Relaxed structures from a DFT study of Cu on Al's site in Al2O3 (R-3c)

They can include metastable forms, forms that only their symmetry keeps from distorting, and reference structures, such as a clean host or a free molecule. Many lattices were held, and may come from another functional. Learned potentials proposed many of the starting structures, and made any amorphous part.

A supercell with the defect (75 Al, 1 Cu and 114 O atoms, charge -1, net moment 1 μB), relaxed in HSE06:
190
Lattice="4.7596 10.9917 -4.3321 7.1393 -9.6178 -4.3321 -11.8989 -1.374 -4.3321" pbc="T T T"
Al -0.003 0 -11.072
Al -0.005 -2.748 -10.59
Al -2.379 1.377 -10.59
Al 2.372 1.377 -10.59
O -0.924 -4.125 -9.752
O -3.108 -2.861 -9.757
O -0.731 -1.256 -9.756
O -3.299 0.003 -9.757
O -3.11 -5.385 -9.747
O 1.639 -2.862 -9.739
O 4.006 -1.261 -9.712
O 1.451 0.001 -9.745
O 6.21 -0.002 -9.749
O -0.729 1.266 -9.747
O 4.024 1.263 -9.747
O -3.107 2.862 -9.746
O 1.652 2.858 -9.746
O -0.92 4.121 -9.748
O -3.107 5.388 -9.743
Al -4.759 -5.489 -8.899
Al -0.005 -5.495 -8.902
Al -2.383 -1.375 -8.911
Al 2.368 -1.375 -8.895
Al 7.14 -1.377 -8.92
Al -4.757 2.746 -8.903
Al 4.762 2.744 -8.906
Al 0.002 2.751 -8.902
Al -2.367 6.894 -8.89
Al -4.761 -8.239 -8.422
Al -2.386 -4.115 -8.418
Al 2.379 -4.121 -8.423
Al -4.761 -0.004 -8.424
Al -0.001 0.002 -8.426
Al 4.754 -0.008 -8.425
Al 9.516 0.001 -8.43
Al -2.379 4.132 -8.422
Al 2.388 4.132 -8.419
Al -4.761 8.237 -8.42
O -3.847 -9.613 -7.58
O -6.412 -8.354 -7.58
O -1.654 -8.353 -7.583
O -4.031 -6.759 -7.581
O 0.725 -6.756 -7.581
O -6.219 -5.501 -7.588
O -1.458 -5.492 -7.581
O 3.302 -5.492 -7.58
O -4.038 -4.234 -7.589
O 0.731 -4.237 -7.58
O 5.49 -4.234 -7.583
O -6.409 -2.631 -7.592
O -1.622 -2.628 -7.619
O 3.104 -2.639 -7.573
O 7.868 -2.637 -7.582
O -3.824 -1.368 -7.608
O 0.924 -1.373 -7.582
O 5.682 -1.377 -7.582
O 10.438 -1.374 -7.584
O -6.429 -0.091 -7.618
O -1.645 -0.104 -7.586
O 3.104 -0.109 -7.572
O 7.867 -0.113 -7.586
O -4.032 1.485 -7.583
O 0.729 1.481 -7.579
O 5.488 1.482 -7.585
O 10.249 1.487 -7.581
O -6.217 2.75 -7.581
O -1.459 2.749 -7.581
O 3.306 2.746 -7.581
O 8.064 2.751 -7.581
O -4.032 4.004 -7.579
O 0.732 3.991 -7.576
O 5.5 4.002 -7.58
O -6.422 5.603 -7.579
O -1.651 5.606 -7.577
O 3.162 5.582 -7.584
O -3.886 6.842 -7.583
O -6.417 8.131 -7.582
O -4.057 9.739 -7.577
O 1.028 6.745 -7.542
O -1.818 8.12 -7.537
Al -7.137 -6.864 -6.734
Al -2.381 -6.868 -6.736
Al 2.378 -6.868 -6.741
Al 0.001 -2.751 -6.741
Al -4.747 -2.727 -6.677
Al 4.759 -2.749 -6.737
Al 9.518 -2.75 -6.738
Al -7.139 1.374 -6.74
Al -2.38 1.375 -6.738
Al 2.381 1.375 -6.738
Al 7.141 1.373 -6.742
Al -4.772 5.487 -6.738
Al 0.006 5.49 -6.74
Al 4.777 5.49 -6.74
Al -2.4 9.621 -6.739
Al 2.386 -9.618 -6.266
Al -4.757 -5.486 -6.256
Al -0.001 -5.495 -6.253
Al 4.76 -5.495 -6.257
Al -7.143 -1.368 -6.272
Al -2.365 -1.371 -6.275
Al 2.38 -1.373 -6.254
Al 7.139 -1.376 -6.264
Al -9.522 2.747 -6.253
Al -4.761 2.743 -6.255
Al 0.001 2.746 -6.258
Al 4.762 2.744 -6.258
Al 2.385 6.841 -6.265
Al -2.4 6.883 -6.257
Al 7.146 6.874 -6.253
O -3.219 -2.765 -5.519
O -5.502 -1.402 -5.521
O 4.036 -9.723 -5.4
O 1.653 -8.133 -5.416
O 6.41 -8.13 -5.415
O -0.916 -6.877 -5.421
O 3.839 -6.866 -5.412
O -3.101 -5.617 -5.42
O 1.654 -5.608 -5.414
O 6.41 -5.607 -5.414
O -5.508 -4.024 -5.435
O -0.719 -4.011 -5.415
O 4.032 -4.01 -5.415
O -8.075 -2.743 -5.421
O 1.463 -2.748 -5.415
O 6.216 -2.749 -5.421
O -10.256 -1.485 -5.415
O -0.714 -1.48 -5.424
O 4.031 -1.485 -5.417
O -7.879 0.118 -5.422
O -3.099 0.118 -5.421
O 1.65 0.112 -5.412
O 6.412 0.113 -5.427
O -10.445 1.374 -5.412
O -5.685 1.38 -5.415
O -0.92 1.377 -5.414
O 3.835 1.372 -5.421
O -7.871 2.638 -5.415
O -3.108 2.64 -5.418
O 1.652 2.631 -5.412
O 6.416 2.638 -5.422
O -5.491 4.232 -5.415
O -0.728 4.229 -5.413
O 4.039 4.225 -5.406
O -3.308 5.496 -5.411
O 1.466 5.475 -5.383
O 6.222 5.495 -5.415
O -0.728 6.755 -5.419
O 4.035 6.752 -5.413
O 1.655 8.351 -5.42
O 6.403 8.355 -5.42
O 3.838 9.618 -5.416
Al 4.761 -8.243 -4.57
Al -2.404 -4.101 -4.577
Al 2.384 -4.12 -4.569
Al -9.523 -0.001 -4.571
Al -4.762 -0.033 -4.585
Al -0.001 0 -4.572
Al 4.765 0 -4.575
Al -2.379 4.124 -4.573
Al 2.385 4.113 -4.564
Al 4.755 8.241 -4.574
Al 2.385 -6.87 -4.094
Al -0.001 -2.753 -4.096
Al 4.768 -2.74 -4.086
Al -7.136 1.37 -4.095
Al -2.388 1.371 -4.091
Al 2.38 1.371 -4.092
Al 0.007 5.493 -4.094
Al 4.756 5.493 -4.092
Cu -4.768 -2.755 -4.007
O -1.642 -2.857 -3.253
O 0.73 -1.263 -3.251
O -6.226 -0.003 -3.252
O 3.297 0.001 -3.253
O -4.034 1.285 -3.252
O 3.112 -5.384 -3.248
O 0.933 -4.121 -3.248
O 3.112 -2.858 -3.249
O -4.001 -1.184 -3.221
O -1.45 0.004 -3.248
O 0.73 1.263 -3.248
O -1.652 2.86 -3.248
O 3.105 2.859 -3.248
O 0.92 4.117 -3.239
O 3.11 5.38 -3.242
Al -2.377 -1.38 -2.411
Al 2.38 -1.373 -2.404
Al -0.002 2.747 -2.404
Al -0.002 -0.001 -1.927
